Relaxed structures: F-43m ZnS(100) on Fm-3m AgCl(100)

2 cells of ZnS(100) on 2 of AgCl(100), with [001] along [001]; the film is strained by +2.5% and +2.5% in the plane and −3.0% along its normal. The learned potential PET-MAD placed the film on the substrate, for up to three pairs of terminations. DFT then relaxed up to 6 Å on each side of the interface, with the rest of the substrate held and the rest of the film rigid, and the same atoms of each slab alone.

The interface (16 Ag, 16 Cl, 14 S and 14 Zn atoms), relaxed in r2SCAN+rVV10:
60
Lattice="3.8906 3.8906 0 -3.8906 3.8906 0 0 0 51.2" pbc="T T F"
Cl 0.009 0.025 6.695
Cl 0.009 3.916 6.695
Ag -1.936 1.965 6.905
Ag 1.954 1.965 6.905
Ag -3.868 3.911 9.474
Ag 0.022 3.911 9.474
Cl -1.923 1.969 9.603
Cl 1.968 1.969 9.603
Cl 0 0 12.323
Ag -1.945 1.945 12.323
Ag 1.945 1.945 12.323
Cl 0 3.891 12.323
Ag 0 0 15.074
Cl -1.945 1.945 15.074
Cl 1.945 1.945 15.074
Ag 0 3.891 15.074
Cl 0 0 17.825
Ag -1.945 1.945 17.825
Ag 1.945 1.945 17.825
Cl 0 3.891 17.825
Ag 0 0 20.576
Cl -1.945 1.945 20.576
Cl 1.945 1.945 20.576
Ag 0 3.891 20.576
Ag -1.905 2.052 23.289
Cl 0.17 3.836 23.341
Cl 3.8 3.836 23.346
Ag -1.905 5.616 23.286
Cl -1.884 2.148 25.982
Cl -1.881 5.478 25.983
Ag 0.518 3.812 26.095
Ag 3.492 3.814 26.112
Zn -1.871 3.808 27.901
S 0.203 3.807 28.664
S -0.051 7.697 28.671
Zn 0.077 1.863 29.972
Zn 0.078 5.75 29.972
S -1.868 1.867 31.278
S -1.867 5.744 31.278
Zn -1.867 3.806 32.583
Zn 2.024 3.805 32.574
S 0.078 3.806 33.877
S 0.078 7.696 33.877
Zn 0.078 1.86 35.179
Zn 0.078 5.751 35.179
S -1.867 5.751 36.481
S 2.023 5.751 36.481
Zn -1.867 3.806 37.783
Zn 2.023 3.806 37.783
S 0.078 3.806 39.085
S 0.078 7.696 39.085
Zn 0.08 1.861 40.388
Zn 0.079 5.751 40.366
S -1.852 5.751 41.686
S 2.009 5.752 41.686
Zn -1.867 3.805 43.002
Zn 2.022 3.806 43.001
S 0.076 0.088 44.346
S 0.078 3.634 44.347
Zn 0.075 5.753 44.512

The strained slab of F-43m ZnS(100) alone (14 S and 14 Zn atoms), relaxed in r2SCAN+rVV10:
28
Lattice="3.8906 3.8906 0 -3.8906 3.8906 0 0 0 30.24" pbc="T T F"
Zn -1.868 3.802 7.086
S 0.251 3.803 7.254
S 3.795 3.804 7.258
Zn 0.078 1.858 8.599
Zn 0.08 5.748 8.599
S -1.867 1.871 9.921
S -1.867 5.733 9.919
Zn -1.863 3.803 11.232
Zn 2.027 3.801 11.21
S 0.081 3.8 12.52
S 0.081 7.691 12.52
Zn 0.082 1.855 13.822
Zn 0.081 5.745 13.822
S -1.864 5.745 15.124
S 2.027 5.745 15.124
Zn -1.864 3.8 16.426
Zn 2.027 3.8 16.426
S 0.081 3.8 17.728
S 0.081 7.691 17.728
Zn 0.083 1.855 19.03
Zn 0.083 5.745 19.009
S -1.849 5.746 20.329
S 2.013 5.746 20.328
Zn -1.864 3.8 21.645
Zn 2.026 3.8 21.644
S 0.08 0.083 22.989
S 0.081 3.629 22.989
Zn 0.079 5.747 23.154

The interface (16 Ag, 16 Cl, 14 S and 14 Zn atoms), relaxed in r2SCAN+rVV10:
60
Lattice="3.8906 3.8906 0 -3.8906 3.8906 0 0 0 53.76" pbc="T T F"
Cl 0.009 0.025 6.728
Cl 0.009 3.916 6.728
Ag -1.936 1.965 6.938
Ag 1.954 1.965 6.938
Ag -3.868 3.911 9.507
Ag 0.022 3.911 9.507
Cl -1.923 1.969 9.636
Cl 1.968 1.969 9.636
Cl 0 0 12.356
Ag -1.945 1.945 12.356
Ag 1.945 1.945 12.356
Cl 0 3.891 12.356
Ag 0 0 15.107
Cl -1.945 1.945 15.107
Cl 1.945 1.945 15.107
Ag 0 3.891 15.107
Cl 0 0 17.858
Ag -1.945 1.945 17.858
Ag 1.945 1.945 17.858
Cl 0 3.891 17.858
Ag 0 0 20.609
Cl -1.945 1.945 20.609
Cl 1.945 1.945 20.609
Ag 0 3.891 20.609
Ag 1.962 5.714 23.348
Ag 1.962 1.99 23.356
Cl -3.797 3.853 23.368
Cl -0.061 3.853 23.369
Cl 1.968 2.146 26.071
Ag -3.654 3.843 26.144
Ag -0.187 3.843 26.148
Cl 1.967 5.542 26.058
S -1.909 3.826 28.381
Zn -1.9 2.316 29.943
Zn -1.9 5.336 29.944
S 0.045 1.881 31.161
S 0.045 5.77 31.161
Zn 0.065 3.825 32.475
Zn 0.024 7.716 32.474
S -1.901 3.826 33.769
S 1.99 3.825 33.784
Zn -1.9 5.771 35.078
Zn 1.99 5.771 35.078
S 0.045 1.88 36.38
S 0.045 5.771 36.38
Zn 0.045 3.825 37.682
Zn 0.045 7.716 37.682
S -1.9 3.825 38.984
S 1.99 3.825 38.984
Zn -1.9 5.771 40.286
Zn 1.99 5.771 40.286
S 0.044 1.882 41.57
S 0.045 5.771 41.601
Zn 0.045 3.797 42.889
Zn -3.846 3.854 42.883
S -1.904 3.829 44.2
S 1.992 3.828 44.201
Zn -1.427 5.774 45.412
Zn 1.511 5.777 45.406
S 0.045 5.765 47.002

The strained slab of F-43m ZnS(100) alone (14 S and 14 Zn atoms), relaxed in r2SCAN+rVV10:
28
Lattice="3.8906 3.8906 0 -3.8906 3.8906 0 0 0 32" pbc="T T F"
S -1.903 3.821 6.663
Zn -1.9 2.36 8.265
Zn -1.9 5.284 8.265
S 0.046 1.876 9.48
S 0.045 5.766 9.48
Zn 0.074 3.821 10.795
Zn 0.019 7.712 10.795
S -1.898 3.82 12.084
S 1.992 3.82 12.107
Zn -1.896 5.765 13.395
Zn 1.995 5.765 13.395
S 0.049 1.875 14.697
S 0.049 5.765 14.697
Zn 0.049 3.82 15.999
Zn 0.049 7.71 15.999
S -1.896 3.82 17.301
S 1.995 3.82 17.301
Zn -1.896 5.765 18.603
Zn 1.995 5.765 18.603
S 0.049 1.877 19.887
S 0.049 5.765 19.918
Zn -3.842 3.849 21.199
Zn 0.049 3.791 21.205
S -1.899 3.824 22.517
S 1.997 3.822 22.517
Zn -1.423 5.769 23.729
Zn 1.515 5.771 23.723
S 0.05 5.759 25.319
